Relaxed surfaces of Cu3Ti (P63/mmc)

Miller indices refer to the conventional cell with roughly a = 2.6 Å, c = 16.8 Å. A slab's termination, or an adsorbate's site, needn't be the most stable one. Unless it was free, the lattice is the bulk crystal's, which may come from another functional.

A (0001) slab (6 Cu and 2 Ti atoms), relaxed in RPBE with the first 4 atoms held:
8
Lattice="2.6861 0 0 -1.3431 2.3263 0 0 0 30.1356" pbc="T T F"
Ti 1.343 0.775 11.733
Cu 0 1.551 14.02
Cu 0 0 16.116
Cu 1.343 0.775 18.212
Cu 0 0 7.392
Cu 0 1.551 9.46
Ti 0 1.551 20.495
Cu 1.343 0.775 22.721

A (0001) slab with H added as an adsorbate (24 Cu, 1 H and 8 Ti atoms), relaxed in RPBE with the first 24 atoms held:
33
Lattice="5.3723 0 0 -2.6861 4.6525 0 0 0 30.1356" pbc="T T F"
Cu 1.343 0.775 6.164
Cu 4.029 0.775 6.164
Cu 0 3.102 6.164
Cu 2.686 3.102 6.164
Ti 0 1.551 8.391
Ti 2.686 1.551 8.391
Ti -1.343 3.877 8.391
Ti 1.343 3.877 8.391
Cu 1.343 0.775 10.673
Cu 4.029 0.775 10.673
Cu 0 3.102 10.673
Cu 2.686 3.102 10.673
Cu 0 0 12.77
Cu 2.686 0 12.77
Cu -1.343 2.326 12.77
Cu 1.343 2.326 12.77
Cu 0 1.551 14.866
Cu 2.686 1.551 14.866
Cu -1.343 3.877 14.866
Cu 1.343 3.877 14.866
Ti 1.343 0.775 17.153
Ti 4.029 0.775 17.153
Ti 0 3.102 17.153
Ti 2.686 3.102 17.153
Cu 2.686 1.538 19.404
Cu -1.332 3.883 19.404
Cu 1.332 3.883 19.404
Cu 0 1.551 19.483
Cu 0 0.011 21.526
Cu 2.686 0 21.465
Cu -1.333 2.321 21.526
Cu 1.333 2.321 21.526
H 2.686 3.102 22.301

A (0001) slab with H added as an adsorbate (24 Cu, 1 H and 8 Ti atoms), relaxed in RPBE with the first 24 atoms held:
33
Lattice="5.3723 0 0 -2.6861 4.6525 0 0 0 30.1356" pbc="T T F"
Cu 1.343 0.775 6.164
Cu 4.029 0.775 6.164
Cu 0 3.102 6.164
Cu 2.686 3.102 6.164
Ti 0 1.551 8.391
Ti 2.686 1.551 8.391
Ti -1.343 3.877 8.391
Ti 1.343 3.877 8.391
Cu 1.343 0.775 10.673
Cu 4.029 0.775 10.673
Cu 0 3.102 10.673
Cu 2.686 3.102 10.673
Cu 0 0 12.77
Cu 2.686 0 12.77
Cu -1.343 2.326 12.77
Cu 1.343 2.326 12.77
Cu 0 1.551 14.866
Cu 2.686 1.551 14.866
Cu -1.343 3.877 14.866
Cu 1.343 3.877 14.866
Ti 1.343 0.775 17.153
Ti 4.029 0.775 17.153
Ti 0 3.102 17.153
Ti 2.686 3.102 17.153
Cu 0 1.551 19.376
Cu 2.686 1.559 19.439
Cu -1.35 3.873 19.439
Cu 1.35 3.873 19.439
Cu 2.686 0 21.466
Cu 1.353 2.332 21.53
Cu 4.019 2.332 21.53
Cu 2.686 4.641 21.53
H 0 1.551 22.3

A (0001) slab with H added as an adsorbate (24 Cu, 1 H and 8 Ti atoms), relaxed in RPBE with the first 24 atoms held:
33
Lattice="5.3723 0 0 -2.6861 4.6525 0 0 0 30.1356" pbc="T T F"
Cu 0 0 6.142
Cu 2.686 0 6.142
Cu -1.343 2.326 6.142
Cu 1.343 2.326 6.142
Cu 0 1.551 8.21
Cu 2.686 1.551 8.21
Cu -1.343 3.877 8.21
Cu 1.343 3.877 8.21
Ti 1.343 0.775 10.483
Ti 4.029 0.775 10.483
Ti 0 3.102 10.483
Ti 2.686 3.102 10.483
Cu 0 1.551 12.77
Cu 2.686 1.551 12.77
Cu -1.343 3.877 12.77
Cu 1.343 3.877 12.77
Cu 0 0 14.866
Cu 2.686 0 14.866
Cu -1.343 2.326 14.866
Cu 1.343 2.326 14.866
Cu 1.343 0.775 16.962
Cu 4.029 0.775 16.962
Cu 0 3.102 16.962
Cu 2.686 3.102 16.962
Ti 0 1.551 19.168
Ti 2.686 1.545 19.267
Ti -1.338 3.88 19.267
Ti 1.338 3.88 19.267
Cu 1.281 0.811 21.519
Cu 4.091 0.811 21.519
Cu 0 3.03 21.519
Cu 2.686 3.102 21.452
H 0 1.551 22.58

A (0001) slab with OH added as an adsorbate (24 Cu, 1 H, 1 O and 8 Ti atoms), relaxed in RPBE with the first 24 atoms held:
34
Lattice="5.3723 0 0 -2.6861 4.6525 0 0 0 30.1356" pbc="T T F"
Cu 0 0 6.142
Cu 2.686 0 6.142
Cu -1.343 2.326 6.142
Cu 1.343 2.326 6.142
Cu 0 1.551 8.21
Cu 2.686 1.551 8.21
Cu -1.343 3.877 8.21
Cu 1.343 3.877 8.21
Ti 1.343 0.775 10.483
Ti 4.029 0.775 10.483
Ti 0 3.102 10.483
Ti 2.686 3.102 10.483
Cu 0 1.551 12.77
Cu 2.686 1.551 12.77
Cu -1.343 3.877 12.77
Cu 1.343 3.877 12.77
Cu 0 0 14.866
Cu 2.686 0 14.866
Cu -1.343 2.326 14.866
Cu 1.343 2.326 14.866
Cu 1.343 0.775 16.962
Cu 4.029 0.775 16.962
Cu 0 3.102 16.962
Cu 2.686 3.102 16.962
Ti 0 1.54 19.218
Ti -1.353 3.883 19.218
Ti 1.353 3.883 19.218
Ti 2.686 1.551 19.33
Cu 0 3.102 21.373
Cu 1.353 0.782 21.512
Cu 4.02 0.781 21.512
Cu 2.686 3.091 21.512
O 0 0.001 22.951
H -0.001 0.002 23.923

A (0001) slab with OH added as an adsorbate (24 Cu, 1 H, 1 O and 8 Ti atoms), relaxed in RPBE with the first 24 atoms held:
34
Lattice="5.3723 0 0 -2.6861 4.6525 0 0 0 30.1356" pbc="T T F"
Cu 0 0 6.142
Cu 2.686 0 6.142
Cu -1.343 2.326 6.142
Cu 1.343 2.326 6.142
Cu 0 1.551 8.21
Cu 2.686 1.551 8.21
Cu -1.343 3.877 8.21
Cu 1.343 3.877 8.21
Ti 1.343 0.775 10.483
Ti 4.029 0.775 10.483
Ti 0 3.102 10.483
Ti 2.686 3.102 10.483
Cu 0 1.551 12.77
Cu 2.686 1.551 12.77
Cu -1.343 3.877 12.77
Cu 1.343 3.877 12.77
Cu 0 0 14.866
Cu 2.686 0 14.866
Cu -1.343 2.326 14.866
Cu 1.343 2.326 14.866
Cu 1.343 0.775 16.962
Cu 4.029 0.775 16.962
Cu 0 3.102 16.962
Cu 2.686 3.102 16.962
Ti -1.343 3.877 19.198
Ti 0.018 1.561 19.258
Ti 2.668 1.561 19.258
Ti 1.343 3.856 19.258
Cu 4.029 0.776 21.392
Cu 1.343 0.774 21.505
Cu 0 3.102 21.505
Cu 2.687 3.102 21.505
O -1.343 3.878 22.973
H -1.343 3.881 23.945
